Relaxed structures: Rh(111) on ZnO(11−20) (wurtzite structure)

The metal film is strained to fit the substrate, and the learned potential PET-MAD placed it. DFT then relaxed the substrate's upper half and the film's two nearest planes, with the rest of the film rigid.

The substrate's slab alone (36 O and 36 Zn atoms), relaxed in r2SCAN+rVV10:
72
Lattice="0 5.1955 0 -16.7585 0 0 0 0 27.7969" pbc="T T F"
O -12.997 0.658 5.5
O -7.411 0.658 5.5
O -1.825 0.658 5.5
O -14.935 3.254 5.501
O -9.349 3.254 5.501
O -3.763 3.254 5.501
Zn -13.246 2.485 5.732
Zn -7.66 2.485 5.732
Zn -2.074 2.485 5.732
Zn -14.683 5.082 5.737
Zn -9.097 5.082 5.737
Zn -3.511 5.082 5.737
Zn -12.079 0.022 7.08
Zn -6.493 0.022 7.08
Zn -0.907 0.022 7.08
O -15.811 0.648 7.119
O -10.225 0.648 7.119
O -4.639 0.648 7.119
Zn -15.853 2.621 7.082
Zn -10.267 2.621 7.082
Zn -4.68 2.621 7.082
O -12.121 3.245 7.118
O -6.534 3.245 7.118
O -0.948 3.245 7.118
O -13.034 0.624 8.748
O -7.448 0.624 8.748
O -1.862 0.624 8.748
Zn -13.034 2.596 8.748
Zn -7.448 2.596 8.748
Zn -1.862 2.596 8.748
O -14.896 3.222 8.748
O -9.31 3.222 8.748
O -3.724 3.222 8.748
Zn -14.896 5.194 8.748
Zn -9.31 5.194 8.748
Zn -3.724 5.194 8.748
Zn -15.839 2.588 10.335
Zn -10.253 2.588 10.335
Zn -4.667 2.588 10.335
Zn -12.091 5.186 10.335
Zn -6.505 5.186 10.335
Zn -0.919 5.186 10.335
O -15.811 0.615 10.367
O -10.225 0.615 10.367
O -4.639 0.615 10.367
O -12.118 3.213 10.367
O -6.532 3.213 10.367
O -0.946 3.213 10.367
O -13.009 0.624 11.972
O -7.423 0.624 11.972
O -1.837 0.624 11.972
Zn -13.069 2.593 12.016
Zn -7.483 2.593 12.016
Zn -1.897 2.593 12.016
O -14.919 3.222 11.971
O -9.333 3.222 11.971
O -3.747 3.222 11.971
Zn -14.86 5.19 12.016
Zn -9.274 5.19 12.016
Zn -3.688 5.19 12.016
Zn -16.038 2.454 13.357
Zn -10.452 2.454 13.357
Zn -4.866 2.454 13.357
Zn -11.889 5.052 13.357
Zn -6.303 5.052 13.357
Zn -0.717 5.052 13.357
O -15.785 0.628 13.593
O -10.199 0.628 13.593
O -4.613 0.628 13.593
O -12.142 3.226 13.592
O -6.556 3.226 13.592
O -0.97 3.226 13.592

The strained film alone (56 Rh atoms), relaxed in r2SCAN+rVV10:
56
Lattice="0 5.1955 0 -16.7585 0 0 0 0 27.7969" pbc="T T F"
Rh -0.391 0.131 15.968
Rh -5.179 0.502 15.968
Rh -9.967 0.873 15.968
Rh -14.755 1.244 15.968
Rh -2.785 1.615 15.968
Rh -7.573 1.986 15.968
Rh -12.361 2.358 15.968
Rh -0.391 2.729 15.968
Rh -5.179 3.1 15.968
Rh -9.967 3.471 15.968
Rh -14.755 3.842 15.968
Rh -2.785 4.213 15.968
Rh -7.573 4.584 15.968
Rh -12.361 4.955 15.968
Rh -3.634 0.323 18.125
Rh -8.422 0.694 18.125
Rh -13.21 1.065 18.125
Rh -1.24 1.436 18.125
Rh -6.028 1.807 18.125
Rh -10.816 2.178 18.125
Rh -15.604 2.549 18.125
Rh -3.634 2.921 18.125
Rh -8.422 3.292 18.125
Rh -13.21 3.663 18.125
Rh -1.24 4.034 18.125
Rh -6.028 4.405 18.125
Rh -10.816 4.776 18.125
Rh -15.604 5.147 18.125
Rh -2.083 0.147 20.274
Rh -6.871 0.518 20.274
Rh -11.659 0.889 20.274
Rh -16.447 1.26 20.274
Rh -4.477 1.632 20.274
Rh -9.265 2.003 20.274
Rh -14.053 2.374 20.274
Rh -2.083 2.745 20.274
Rh -6.871 3.116 20.274
Rh -11.659 3.487 20.274
Rh -16.447 3.858 20.274
Rh -4.477 4.229 20.274
Rh -9.265 4.6 20.274
Rh -14.053 4.971 20.274
Rh -0.487 0.024 22.461
Rh -5.275 0.395 22.461
Rh -10.063 0.766 22.461
Rh -14.851 1.137 22.461
Rh -2.881 1.508 22.461
Rh -7.669 1.879 22.461
Rh -12.457 2.25 22.461
Rh -0.487 2.621 22.461
Rh -5.275 2.992 22.461
Rh -10.063 3.363 22.461
Rh -14.851 3.735 22.461
Rh -2.881 4.106 22.461
Rh -7.669 4.477 22.461
Rh -12.457 4.848 22.461
